Relaxed structures: Im-3m V(110) on P63/mmc Sm(0001)

11 cells of V(110) on 6 of Sm(0001), with [1-1-2] along [11-20]; the film is strained by +2.9% and −3.5% in the plane and +0.0% along its normal. The learned potential PET-MAD placed the film on the substrate, for up to three pairs of terminations. DFT then relaxed up to 6 Å on each side of the interface, with the rest of the substrate held and the rest of the film rigid, and the same atoms of each slab alone.

The interface (Sm24V66), relaxed in r2SCAN+rVV10:
90
Lattice="-7.2627 0 0 1.8157 -9.4345 0 0 0 35.84" pbc="T T F"
Sm -5.445 -7.346 7.139
Sm -1.814 -7.346 7.139
Sm -3.63 -4.201 7.139
Sm 0.002 -4.201 7.139
Sm -5.445 -1.056 7.139
Sm -1.814 -1.056 7.139
Sm -5.442 -9.433 9.924
Sm -1.81 -9.433 9.924
Sm -3.626 -6.288 9.924
Sm 0.005 -6.288 9.924
Sm -5.442 -3.144 9.924
Sm -1.81 -3.144 9.924
Sm -3.648 -8.43 12.816
Sm 0.002 -8.426 12.816
Sm -5.461 -5.288 12.833
Sm -1.842 -5.296 12.828
Sm -0.02 -2.158 12.825
Sm -3.662 -2.137 12.824
Sm -1.779 -9.388 15.679
Sm -0.013 -6.245 15.729
Sm -1.831 -3.171 15.692
Sm -7.209 -0.046 15.719
Sm -3.68 -6.326 15.778
Sm -5.426 -3.163 15.754
V 0.236 -8.066 18.31
V -4.173 -2.006 18.326
V -1.719 -1.2 18.278
V -2.218 -8.835 18.43
V -4.588 -7.236 18.405
V -2.006 -6.345 18.388
V 0.521 -5.44 18.43
V -4.341 -4.625 18.38
V -1.93 -3.822 18.442
V 0.54 -2.89 18.41
V -6.483 -0.39 18.445
V 1.413 -8.92 20.411
V -3.358 -8.053 20.421
V -0.881 -7.197 20.406
V -5.668 -6.346 20.427
V -3.197 -5.477 20.422
V -0.724 -4.624 20.429
V -5.515 -3.763 20.42
V -3.049 -2.894 20.407
V -0.573 -2.052 20.397
V -5.346 -1.193 20.407
V -2.86 -0.34 20.391
V -2.2 -8.917 22.524
V 0.273 -8.066 22.503
V -4.513 -7.199 22.522
V -2.047 -6.337 22.528
V 0.429 -5.486 22.527
V -4.355 -4.613 22.518
V -1.879 -3.763 22.527
V -6.664 -2.915 22.525
V -4.196 -2.048 22.51
V -1.715 -1.19 22.498
V -6.503 -0.332 22.525
V 1.423 -8.912 24.578
V -3.364 -8.054 24.578
V -0.888 -7.196 24.578
V -5.675 -6.338 24.578
V -3.199 -5.481 24.578
V -0.723 -4.623 24.578
V -5.51 -3.765 24.578
V -3.034 -2.908 24.578
V -0.558 -2.05 24.578
V -5.345 -1.192 24.578
V -2.869 -0.335 24.578
V -2.209 -8.91 26.706
V 0.267 -8.053 26.706
V -4.519 -7.195 26.706
V -2.044 -6.337 26.706
V 0.432 -5.479 26.706
V -4.354 -4.622 26.706
V -1.878 -3.764 26.706
V -6.665 -2.906 26.706
V -4.189 -2.049 26.706
V -1.713 -1.191 26.706
V -6.5 -0.333 26.706
V 1.423 -8.909 28.683
V -3.364 -8.051 28.683
V -0.888 -7.193 28.683
V -5.674 -6.336 28.683
V -3.199 -5.478 28.683
V -0.723 -4.62 28.683
V -5.51 -3.763 28.683
V -3.034 -2.905 28.683
V -0.558 -2.047 28.683
V -5.344 -1.19 28.683
V -2.868 -0.332 28.683

The strained slab of Im-3m V(110) alone (V66), relaxed in r2SCAN+rVV10:
66
Lattice="-7.2627 0 0 1.8157 -9.4345 0 0 0 24" pbc="T T F"
V -2.207 -8.915 6.886
V 0.269 -8.057 6.886
V -4.517 -7.199 6.886
V -2.041 -6.341 6.886
V 0.434 -5.484 6.886
V -4.352 -4.626 6.886
V -1.876 -3.768 6.886
V -6.663 -2.911 6.886
V -4.187 -2.053 6.886
V -1.711 -1.195 6.886
V -6.498 -0.338 6.886
V 1.425 -8.915 8.869
V -3.362 -8.057 8.869
V -0.886 -7.199 8.869
V -5.673 -6.342 8.869
V -3.197 -5.484 8.869
V -0.721 -4.626 8.869
V -5.507 -3.769 8.869
V -3.031 -2.911 8.869
V -0.556 -2.053 8.869
V -5.342 -1.196 8.869
V -2.866 -0.338 8.869
V -2.206 -8.916 10.985
V 0.27 -8.058 10.985
V -4.517 -7.2 10.985
V -2.041 -6.343 10.985
V 0.435 -5.485 10.985
V -4.352 -4.627 10.985
V -1.876 -3.77 10.985
V -6.663 -2.912 10.985
V -4.187 -2.054 10.985
V -1.711 -1.197 10.985
V -6.498 -0.339 10.985
V 1.425 -8.916 13.043
V -3.362 -8.059 13.043
V -0.886 -7.201 13.043
V -5.673 -6.343 13.043
V -3.197 -5.486 13.043
V -0.721 -4.628 13.043
V -5.508 -3.77 13.043
V -3.032 -2.913 13.043
V -0.556 -2.055 13.043
V -5.343 -1.197 13.043
V -2.867 -0.339 13.043
V -2.207 -8.915 15.171
V 0.269 -8.057 15.171
V -4.518 -7.2 15.171
V -2.042 -6.342 15.171
V 0.434 -5.484 15.171
V -4.352 -4.627 15.171
V -1.877 -3.769 15.171
V -6.663 -2.911 15.171
V -4.188 -2.054 15.171
V -1.712 -1.196 15.171
V -6.498 -0.338 15.171
V 1.425 -8.913 17.147
V -3.362 -8.056 17.147
V -0.886 -7.198 17.147
V -5.673 -6.34 17.147
V -3.197 -5.483 17.147
V -0.721 -4.625 17.147
V -5.508 -3.767 17.147
V -3.032 -2.91 17.147
V -0.556 -2.052 17.147
V -5.342 -1.194 17.147
V -2.867 -0.337 17.147
